Relaxed structures: Im-3m Cr(110) on F-43m GaSb(110)

2 cells of Cr(110) on 1 of GaSb(110), with [1-10] along [1-10]; the film is strained by +3.5% and +3.5% in the plane and −3.9% along its normal. The learned potential PET-MAD placed the film on the substrate, for up to three pairs of terminations. DFT then relaxed up to 6 Å on each side of the interface, with the rest of the substrate held and the rest of the film rigid, and the same atoms of each slab alone.

The interface (Cr24Ga11Sb11), relaxed in r2SCAN+rVV10:
46
Lattice="4.3202 0 0 0 6.1097 0 0 0 48" pbc="T T F"
Sb 2.155 1.736 6.938
Ga 4.313 0.458 7.717
Ga 2.165 3.026 9.275
Sb 0.003 4.568 9.403
Ga 0.003 0.015 11.546
Sb 2.163 1.552 11.51
Ga 2.16 3.055 13.692
Sb 0 4.582 13.692
Ga 0 0 15.852
Sb 2.16 1.527 15.852
Ga 2.16 3.055 18.012
Sb 0 4.582 18.012
Ga 0 0 20.172
Sb 2.16 1.527 20.172
Ga 2.16 3.055 22.332
Sb 0 4.582 22.332
Ga 4.317 0.006 24.48
Sb 2.158 1.518 24.473
Ga 2.158 3.092 26.576
Sb 4.318 4.599 26.64
Sb 2.158 1.623 28.792
Ga 4.317 5.824 28.954
Cr 0 1.517 30.897
Cr 2.16 5.96 30.936
Cr 2.16 3.024 31.059
Cr 0 4.497 31.092
Cr 2.161 1.457 33.026
Cr 0 6.049 33.034
Cr 0 2.98 33.072
Cr 2.161 4.517 33.079
Cr 0.001 1.458 35.105
Cr 2.161 2.984 35.118
Cr 0.001 4.516 35.12
Cr 2.161 6.044 35.108
Cr 2.16 1.459 37.182
Cr 0 2.986 37.182
Cr 2.16 4.514 37.182
Cr 0 6.041 37.182
Cr 0 1.459 39.188
Cr 2.16 2.986 39.188
Cr 0 4.514 39.188
Cr 2.16 6.041 39.188
Cr 2.16 1.459 41.193
Cr 0 2.986 41.193
Cr 2.16 4.514 41.193
Cr 0 6.041 41.193

The strained slab of Im-3m Cr(110) alone (Cr24), relaxed in r2SCAN+rVV10:
24
Lattice="4.3202 0 0 0 6.1097 0 0 0 23.04" pbc="T T F"
Cr 0.001 1.456 6.383
Cr 2.161 2.983 6.383
Cr 0.001 4.511 6.383
Cr 2.161 6.038 6.383
Cr 2.161 1.456 8.421
Cr 0.001 2.983 8.421
Cr 2.161 4.51 8.421
Cr 0.001 6.038 8.421
Cr 0.001 1.456 10.469
Cr 2.161 2.983 10.469
Cr 0.001 4.51 10.469
Cr 2.161 6.038 10.469
Cr 2.161 1.455 12.523
Cr 0.001 2.983 12.523
Cr 2.161 4.51 12.523
Cr 0.001 6.038 12.523
Cr 0.001 1.455 14.528
Cr 2.161 2.983 14.528
Cr 0.001 4.51 14.528
Cr 2.161 6.038 14.528
Cr 2.161 1.455 16.534
Cr 0.001 2.983 16.534
Cr 2.161 4.51 16.534
Cr 0.001 6.038 16.534
